Relaxed structures: Im-3m Na(100) on P4/mmm TiAl(001)

4 cells of Na(100) on 9 of TiAl(001), with [010] along [100]; the film is strained by +0.6% and +0.6% in the plane and −0.3% along its normal. The learned potential PET-MAD placed the film on the substrate, for up to three pairs of terminations. DFT then relaxed up to 6 Å on each side of the interface, with the rest of the substrate held and the rest of the film rigid, and the same atoms of each slab alone.

The interface (Al27Na24Ti27), relaxed in r2SCAN+rVV10:
78
Lattice="8.4186 0 0 0 8.4186 0 0 0 35.84" pbc="T T F"
Ti 2.801 2.805 6.717
Ti 5.608 2.805 6.717
Ti 8.414 2.805 6.717
Ti 2.801 5.611 6.717
Ti 5.608 5.611 6.717
Ti 8.414 5.611 6.717
Ti 2.801 8.417 6.717
Ti 5.608 8.417 6.717
Ti 8.414 8.417 6.717
Al 1.402 1.406 8.636
Al 4.208 1.406 8.636
Al 7.014 1.406 8.636
Al 1.402 4.212 8.636
Al 4.208 4.212 8.636
Al 7.014 4.212 8.636
Al 1.402 7.018 8.636
Al 4.208 7.018 8.636
Al 7.014 7.018 8.636
Ti 2.805 0 10.655
Ti 5.611 0 10.655
Ti 8.417 0 10.655
Ti 2.805 2.806 10.655
Ti 5.611 2.806 10.655
Ti 8.417 2.806 10.655
Ti 2.805 5.612 10.655
Ti 5.611 5.612 10.655
Ti 8.417 5.612 10.655
Al 1.413 1.403 12.641
Al 4.208 1.403 12.649
Al 7.003 1.403 12.64
Al 1.411 4.202 12.634
Al 4.208 4.199 12.64
Al 7.006 4.202 12.634
Al 1.411 7.024 12.634
Al 4.208 7.026 12.64
Al 7.006 7.024 12.634
Ti 0 0.009 14.64
Ti 0 2.798 14.639
Ti 0 5.613 14.619
Ti 2.819 5.613 14.641
Ti 5.598 5.613 14.64
Ti 2.813 0.003 14.696
Ti 5.604 0.003 14.694
Ti 2.813 2.804 14.696
Ti 5.604 2.805 14.694
Al 1.365 1.404 16.641
Al 7.052 1.404 16.637
Al 1.373 4.24 16.579
Al 7.044 4.241 16.577
Al 1.374 6.986 16.58
Al 7.043 6.985 16.578
Al 4.21 4.24 16.689
Al 4.21 6.986 16.689
Al 4.21 1.404 16.762
Na 2.478 3.021 19.116
Na 5.953 3.015 19.115
Na 2.481 8.211 19.119
Na 5.951 8.216 19.117
Na 0.004 5.618 19.365
Na 4.229 5.614 19.877
Na 0.012 1.411 20.775
Na 4.226 1.42 21.642
Na 2.002 3.807 22.777
Na 6.465 3.805 22.779
Na 2.005 7.449 22.78
Na 6.459 7.447 22.778
Na 0.026 1.418 25.203
Na 4.236 1.418 25.203
Na 0.026 5.627 25.203
Na 4.236 5.627 25.203
Na 2.119 3.508 27.277
Na 6.328 3.508 27.277
Na 2.119 7.717 27.277
Na 6.328 7.717 27.277
Na 0.014 1.407 29.36
Na 4.224 1.407 29.36
Na 0.014 5.616 29.36
Na 4.224 5.616 29.36

The strained slab of Im-3m Na(100) alone (Na24), relaxed in r2SCAN+rVV10:
24
Lattice="8.4186 0 0 0 8.4186 0 0 0 24" pbc="T T F"
Na 2.142 3.526 6.575
Na 6.351 3.526 6.575
Na 2.142 7.736 6.575
Na 6.351 7.736 6.575
Na 0.037 1.421 8.705
Na 4.246 1.421 8.705
Na 0.037 5.63 8.705
Na 4.246 5.63 8.705
Na 2.142 3.524 10.862
Na 6.351 3.524 10.862
Na 2.142 7.734 10.862
Na 6.351 7.734 10.862
Na 0.039 1.421 13.051
Na 4.249 1.421 13.051
Na 0.039 5.631 13.051
Na 4.249 5.631 13.051
Na 2.132 3.511 15.125
Na 6.341 3.511 15.125
Na 2.132 7.72 15.125
Na 6.341 7.72 15.125
Na 0.028 1.41 17.208
Na 4.237 1.41 17.208
Na 0.028 5.62 17.208
Na 4.237 5.62 17.208

The interface (Al27Na24Ti27), relaxed in r2SCAN+rVV10:
78
Lattice="8.4186 0 0 0 8.4186 0 0 0 35.84" pbc="T T F"
Al 1.4 1.404 6.623
Al 4.207 1.404 6.623
Al 7.013 1.404 6.623
Al 1.4 4.21 6.623
Al 4.207 4.21 6.623
Al 7.013 4.21 6.623
Al 1.4 7.016 6.623
Al 4.207 7.016 6.623
Al 7.013 7.016 6.623
Ti 2.805 0 8.534
Ti 5.611 0 8.534
Ti 8.417 0 8.534
Ti 2.805 2.806 8.534
Ti 5.611 2.806 8.534
Ti 8.417 2.806 8.534
Ti 2.805 5.612 8.534
Ti 5.611 5.612 8.534
Ti 8.417 5.612 8.534
Al 1.402 1.403 10.574
Al 4.208 1.403 10.574
Al 7.014 1.403 10.574
Al 1.402 4.209 10.574
Al 4.208 4.209 10.574
Al 7.014 4.209 10.574
Al 1.402 7.015 10.574
Al 4.208 7.015 10.574
Al 7.014 7.015 10.574
Ti 8.417 -0.001 12.564
Ti 2.803 2.8 12.569
Ti 5.613 2.8 12.569
Ti 8.417 2.8 12.569
Ti 2.803 5.614 12.568
Ti 5.612 5.614 12.568
Ti 8.417 5.614 12.572
Ti 2.802 8.418 12.57
Ti 5.614 8.418 12.57
Al 1.397 1.393 14.602
Al 4.208 1.389 14.591
Al 7.018 1.393 14.602
Al 1.398 4.204 14.581
Al 4.207 4.204 14.564
Al 7.017 4.203 14.581
Al 1.398 7.021 14.597
Al 4.207 7.025 14.586
Al 7.017 7.021 14.597
Ti 2.821 2.818 16.486
Ti 5.594 2.818 16.487
Ti 8.417 2.814 16.514
Ti 2.826 5.595 16.481
Ti 5.589 5.595 16.479
Ti 8.417 5.598 16.491
Ti 2.803 8.411 16.531
Ti 5.612 8.41 16.532
Ti 8.417 8.41 16.568
Na 1.648 1.791 19.247
Na 6.767 1.79 19.247
Na 1.613 6.419 19.249
Na 6.792 6.395 19.252
Na 4.201 4.125 19.477
Na 4.21 8.257 19.768
Na 0.003 4.08 21.198
Na 8.41 8.303 21.672
Na 2.398 2.032 22.947
Na 6.016 2.041 22.946
Na 2.394 6.115 22.938
Na 6.025 6.111 22.943
Na 4.208 4.072 25.319
Na 8.418 4.072 25.319
Na 4.208 8.281 25.319
Na 8.418 8.281 25.319
Na 2.092 1.952 27.393
Na 6.301 1.952 27.393
Na 2.092 6.161 27.393
Na 6.301 6.161 27.393
Na 4.197 4.061 29.476
Na 8.406 4.061 29.476
Na 4.197 8.27 29.476
Na 8.406 8.27 29.476
